Relaxed surfaces of NiGaGe (F-43m)

Miller indices refer to the conventional cell with roughly a = 5.7 Å. A slab's termination, or an adsorbate's site, needn't be the most stable one. Unless it was free, the lattice is the bulk crystal's, which may come from another functional.

A (111) slab with H added as an adsorbate (Ga9Ge9HNi9), relaxed in RPBE with the first 15 atoms held:
28
Lattice="0 7.065 0 -6.1185 3.5325 0 0 0 22.3062" pbc="T T F"
Ge 0 0 5.823
Ge -2.039 3.533 5.823
Ge -4.079 7.065 5.823
Ni -2.039 1.178 6.574
Ni -4.079 4.71 6.574
Ni 0 4.71 6.574
Ga -4.079 2.355 7.372
Ga 0 2.355 7.372
Ga -2.039 5.888 7.372
Ge -2.039 1.178 9.07
Ge -4.079 4.71 9.07
Ge 0 4.71 9.07
Ni -4.079 2.355 9.903
Ni 0 2.355 9.903
Ni -2.039 5.888 9.903
Ga -2.038 3.533 10.745
Ga -4.079 7.064 10.745
Ga -6.113 3.529 10.794
Ge -4.081 2.356 12.406
Ge -6.091 5.876 12.397
Ge -2.015 5.869 12.397
Ni -2.011 3.497 13.236
Ni -4.034 7.058 13.236
Ni -6.085 3.513 13.367
Ga -4.022 4.721 14.025
Ga -6.099 8.188 14.025
Ga -2.043 1.179 14.089
H -0.52 0.3 14.817

A (111) slab with H added as an adsorbate (Ga9Ge9HNi9), relaxed in RPBE with the first 15 atoms held:
28
Lattice="0 7.065 0 -6.1185 3.5325 0 0 0 22.3062" pbc="T T F"
Ga -2.039 1.178 5.756
Ga -4.079 4.71 5.756
Ga 0 4.71 5.756
Ni 0 0 6.592
Ni -2.039 3.533 6.592
Ni -4.079 7.065 6.592
Ge -4.079 2.355 7.377
Ge 0 2.355 7.377
Ge -2.039 5.888 7.377
Ga 0 0 9.07
Ga -2.039 3.533 9.07
Ga -4.079 7.065 9.07
Ni -4.079 2.355 9.903
Ni 0 2.355 9.903
Ni -2.039 5.888 9.903
Ge -2.035 1.175 10.664
Ge -4.084 4.707 10.664
Ge 0 4.716 10.664
Ga 0 2.342 12.445
Ga -4.091 2.362 12.445
Ga -2.028 5.894 12.445
Ni -2.055 1.187 13.156
Ni -4.063 4.719 13.156
Ni 0 4.692 13.156
Ge 0 0 13.918
Ge -2.039 3.533 13.911
Ge -4.079 7.065 13.911
H 0 0 15.486

A (111) slab with OH added as an adsorbate (Ga9Ge9HNi9O), relaxed in RPBE with the first 15 atoms held:
29
Lattice="0 7.065 0 -6.1185 3.5325 0 0 0 22.3062" pbc="T T F"
Ge 0 0 5.823
Ge -2.039 3.533 5.823
Ge -4.079 7.065 5.823
Ni -2.039 1.178 6.574
Ni -4.079 4.71 6.574
Ni 0 4.71 6.574
Ga -4.079 2.355 7.372
Ga 0 2.355 7.372
Ga -2.039 5.888 7.372
Ge -2.039 1.178 9.07
Ge -4.079 4.71 9.07
Ge 0 4.71 9.07
Ni -4.079 2.355 9.903
Ni 0 2.355 9.903
Ni -2.039 5.888 9.903
Ga -2.036 3.532 10.605
Ga -4.079 7.07 10.593
Ga -0.003 7.065 10.605
Ge -4.079 2.407 12.447
Ge -6.077 5.865 12.441
Ge -2.081 5.865 12.441
Ni -2.028 3.524 13.097
Ni -4.079 7.087 13.075
Ni -0.011 7.057 13.097
Ga -0.004 4.707 13.849
Ga -2.036 8.239 13.849
Ga -4.079 4.727 14.025
O -4.079 4.858 15.869
H -4.079 3.985 16.293

A (111) slab with OH added as an adsorbate (Ga9Ge9HNi9O), relaxed in RPBE with the first 15 atoms held:
29
Lattice="0 7.065 0 -6.1185 3.5325 0 0 0 22.3062" pbc="T T F"
Ge 0 0 5.823
Ge -2.039 3.533 5.823
Ge -4.079 7.065 5.823
Ni -2.039 1.178 6.574
Ni -4.079 4.71 6.574
Ni 0 4.71 6.574
Ga -4.079 2.355 7.372
Ga 0 2.355 7.372
Ga -2.039 5.888 7.372
Ge -2.039 1.178 9.07
Ge -4.079 4.71 9.07
Ge 0 4.71 9.07
Ni -4.079 2.355 9.903
Ni 0 2.355 9.903
Ni -2.039 5.888 9.903
Ga -2.037 3.539 10.642
Ga -4.085 7.06 10.64
Ga 0 0.001 10.754
Ge -4.119 2.378 12.404
Ge -6.088 5.827 12.406
Ge -1.97 5.887 12.397
Ni -2 3.499 13.124
Ni -4.022 7.048 13.122
Ni -6.057 10.557 13.39
Ga -3.972 4.732 13.92
Ga -6.071 8.125 13.927
Ga -2.124 1.234 13.97
O -0.86 0.589 15.279
H -1.198 6.859 15.73

A (111) slab with OH added as an adsorbate (Ga9Ge9HNi9O), relaxed in RPBE with the first 15 atoms held:
29
Lattice="0 7.065 0 -6.1185 3.5325 0 0 0 22.3062" pbc="T T F"
Ga -2.039 1.178 5.756
Ga -4.079 4.71 5.756
Ga 0 4.71 5.756
Ni 0 0 6.592
Ni -2.039 3.533 6.592
Ni -4.079 7.065 6.592
Ge -4.079 2.355 7.377
Ge 0 2.355 7.377
Ge -2.039 5.888 7.377
Ga 0 0 9.07
Ga -2.039 3.533 9.07
Ga -4.079 7.065 9.07
Ni -4.079 2.355 9.903
Ni 0 2.355 9.903
Ni -2.039 5.888 9.903
Ge -2.03 1.174 10.686
Ge -4.089 4.707 10.686
Ge 0 4.718 10.681
Ga -2.046 5.88 12.448
Ga -4.073 9.413 12.448
Ga 0 2.357 12.453
Ni -4.078 4.71 13.168
Ni 0 4.706 13.163
Ni -2.041 8.242 13.168
Ge -2.04 3.534 13.948
Ge -4.078 7.067 13.948
Ge 0 7.042 13.98
O 0 6.979 15.821
H 0 0.817 16.184
